Relaxed structures: P4/nmm SnO(001) on Pbca ZnAs(100)

4 cells of SnO(001) on 1 of ZnAs(100), with [010] along [010]; the film is strained by −0.8% and −5.0% in the plane and +2.5% along its normal. The learned potential PET-MAD placed the film on the substrate, for up to three pairs of terminations. DFT then relaxed up to 6 Å on each side of the interface, with the rest of the substrate held and the rest of the film rigid, and the same atoms of each slab alone.

The interface (32 As, 40 O, 40 Sn and 32 Zn atoms), relaxed in r2SCAN+rVV10:
144
Lattice="7.2148 0 0 0 7.5307 0 0 0 60.48" pbc="T T F"
As 6.649 0.799 7.127
As 4.177 4.56 7.123
Zn 0.923 2.309 8.227
Zn 2.693 6.079 8.219
Zn 4.716 1.163 8.538
Zn 6.116 4.926 8.528
As 3.153 3.084 8.799
As 0.464 6.848 8.8
As 6.699 3.058 10.183
As 4.129 6.817 10.182
Zn 0.83 0.99 10.809
Zn 2.783 4.752 10.806
Zn 4.444 2.757 11.139
Zn 6.385 6.522 11.137
As 3.075 0.784 11.774
As 0.539 4.55 11.773
As 6.681 0.765 13.013
As 4.141 4.53 13.013
Zn 0.836 2.761 13.57
Zn 2.771 6.526 13.57
Zn 4.444 1.005 14.01
Zn 6.379 4.77 14.01
As 3.074 3.001 14.567
As 0.534 6.766 14.567
As 6.681 3.001 15.843
As 4.141 6.766 15.843
Zn 0.836 1.005 16.4
Zn 2.771 4.77 16.4
Zn 4.444 2.761 16.84
Zn 6.379 6.526 16.84
As 3.074 0.765 17.397
As 0.534 4.53 17.397
As 6.681 0.765 18.674
As 4.141 4.53 18.674
Zn 0.836 2.761 19.23
Zn 2.771 6.526 19.23
Zn 4.444 1.005 19.671
Zn 6.379 4.77 19.671
As 3.074 3.001 20.228
As 0.534 6.766 20.228
As 6.681 3.001 21.504
As 4.141 6.766 21.504
Zn 0.836 1.005 22.061
Zn 2.771 4.77 22.061
Zn 4.444 2.761 22.501
Zn 6.379 6.526 22.501
As 3.074 0.765 23.058
As 0.534 4.53 23.058
As 6.678 0.784 24.295
As 4.143 4.55 24.295
Zn 0.804 2.769 24.911
Zn 2.801 6.535 24.911
Zn 4.448 0.985 25.321
Zn 6.373 4.751 25.321
As 3.076 3.034 25.852
As 0.53 6.799 25.852
As 6.745 3.072 27.253
As 4.076 6.838 27.254
Zn 1.028 1.108 27.506
Zn 2.579 4.872 27.506
Zn 4.521 2.467 27.929
Zn 6.3 6.233 27.93
As 3.005 0.878 28.877
As 0.601 4.643 28.877
Sn 5.418 2.708 31.125
Sn 1.791 6.438 31.149
Sn 5.402 6.473 31.123
Sn 1.815 2.673 31.15
O 1.791 0.787 32.323
O 5.415 0.813 32.252
O 1.814 4.553 32.324
O 5.407 4.579 32.252
O 3.629 2.683 32.387
O 7.208 2.687 32.355
O 7.191 6.449 32.387
O 3.612 6.452 32.354
Sn 3.617 0.8 33.505
Sn 7.2 0.804 33.512
Sn 3.62 4.569 33.511
Sn 7.203 4.566 33.505
Sn 1.803 2.685 36.122
Sn 5.41 2.685 36.122
Sn 1.803 6.451 36.122
Sn 5.41 6.451 36.122
O 1.803 0.802 37.269
O 5.41 0.802 37.269
O -0.001 2.687 37.348
O 3.607 2.687 37.348
O 1.803 4.568 37.269
O 5.41 4.568 37.269
O -0.001 6.452 37.348
O 3.607 6.452 37.348
Sn 3.607 0.803 38.497
Sn 7.214 0.803 38.497
Sn 3.607 4.569 38.497
Sn 7.214 4.569 38.497
Sn 1.803 2.685 41.011
Sn 5.41 2.685 41.011
Sn 1.803 6.451 41.011
Sn 5.41 6.451 41.011
O 1.803 0.802 42.159
O 5.41 0.802 42.159
O -0.001 2.687 42.238
O 3.607 2.687 42.238
O 1.803 4.568 42.159
O 5.41 4.568 42.159
O -0.001 6.452 42.238
O 3.607 6.452 42.238
Sn 3.607 0.803 43.387
Sn 7.214 0.803 43.387
Sn 3.607 4.569 43.387
Sn 7.214 4.569 43.387
Sn 1.803 2.685 45.901
Sn 5.41 2.685 45.901
Sn 1.803 6.451 45.901
Sn 5.41 6.451 45.901
O 1.803 0.802 47.048
O 5.41 0.802 47.048
O 1.803 4.568 47.048
O 5.41 4.568 47.048
O -0.001 2.687 47.127
O 3.607 2.687 47.127
O -0.001 6.452 47.127
O 3.607 6.452 47.127
Sn 3.607 0.803 48.277
Sn 7.214 0.803 48.277
Sn 3.607 4.569 48.277
Sn 7.214 4.569 48.277
Sn 1.797 2.691 50.924
Sn 5.404 2.691 50.924
Sn 1.797 6.456 50.924
Sn 5.404 6.456 50.924
O 1.794 0.807 52.065
O 5.402 0.807 52.065
O 1.794 4.573 52.065
O 5.402 4.573 52.065
O 3.598 2.691 52.154
O 7.206 2.691 52.154
O 3.598 6.457 52.154
O 7.206 6.457 52.154
Sn 3.599 0.808 53.312
Sn 7.206 0.808 53.312
Sn 3.599 4.573 53.312
Sn 7.206 4.573 53.312

The strained slab of P4/nmm SnO(001) alone (40 O and 40 Sn atoms), relaxed in r2SCAN+rVV10:
80
Lattice="7.2148 0 0 0 7.5307 0 0 0 35.84" pbc="T T F"
Sn 1.806 2.713 6.849
Sn 5.414 2.713 6.849
Sn 1.807 6.479 6.849
Sn 5.414 6.478 6.849
O 1.807 0.831 7.996
O 5.414 0.831 7.996
O 1.807 4.596 7.996
O 5.414 4.596 7.996
O 0.003 2.713 8.088
O 3.611 2.713 8.088
O 0.003 6.479 8.088
O 3.611 6.479 8.088
Sn 0.003 0.831 9.231
Sn 3.61 0.83 9.231
Sn 0.003 4.595 9.231
Sn 3.611 4.596 9.231
Sn 1.811 2.711 11.869
Sn 5.418 2.711 11.869
Sn 1.811 6.476 11.869
Sn 5.418 6.476 11.869
O 1.81 0.828 13.017
O 5.418 0.828 13.017
O 1.81 4.593 13.017
O 5.418 4.593 13.017
O 0.007 2.713 13.095
O 3.615 2.713 13.095
O 0.007 6.478 13.095
O 3.615 6.478 13.095
Sn 0.007 0.829 14.245
Sn 3.614 0.829 14.245
Sn 0.007 4.594 14.245
Sn 3.614 4.594 14.245
Sn 1.811 2.711 16.759
Sn 5.418 2.711 16.759
Sn 1.811 6.476 16.759
Sn 5.418 6.476 16.759
O 1.81 0.828 17.906
O 5.418 0.828 17.906
O 1.81 4.593 17.906
O 5.418 4.593 17.906
O 0.007 2.713 17.985
O 3.615 2.713 17.985
O 0.007 6.478 17.985
O 3.615 6.478 17.985
Sn 0.007 0.829 19.134
Sn 3.614 0.829 19.134
Sn 0.007 4.594 19.134
Sn 3.614 4.594 19.134
Sn 1.811 2.711 21.648
Sn 5.418 2.711 21.648
Sn 1.811 6.476 21.648
Sn 5.418 6.476 21.648
O 1.81 0.828 22.796
O 5.418 0.828 22.796
O 1.81 4.593 22.796
O 5.418 4.593 22.796
O 0.007 2.713 22.875
O 3.615 2.713 22.875
O 0.007 6.478 22.875
O 3.615 6.478 22.875
Sn 0.007 0.829 24.024
Sn 3.614 0.829 24.024
Sn 0.007 4.594 24.024
Sn 3.614 4.594 24.024
Sn 1.805 2.716 26.672
Sn 5.412 2.716 26.672
Sn 1.805 6.482 26.672
Sn 5.412 6.482 26.672
O 1.802 0.833 27.812
O 5.41 0.833 27.812
O 1.802 4.598 27.812
O 5.41 4.598 27.812
O 3.606 2.717 27.902
O 7.214 2.717 27.902
O 3.606 6.482 27.902
O 7.214 6.482 27.902
Sn 3.606 0.834 29.059
Sn 7.214 0.834 29.059
Sn 3.606 4.599 29.059
Sn 7.214 4.599 29.059
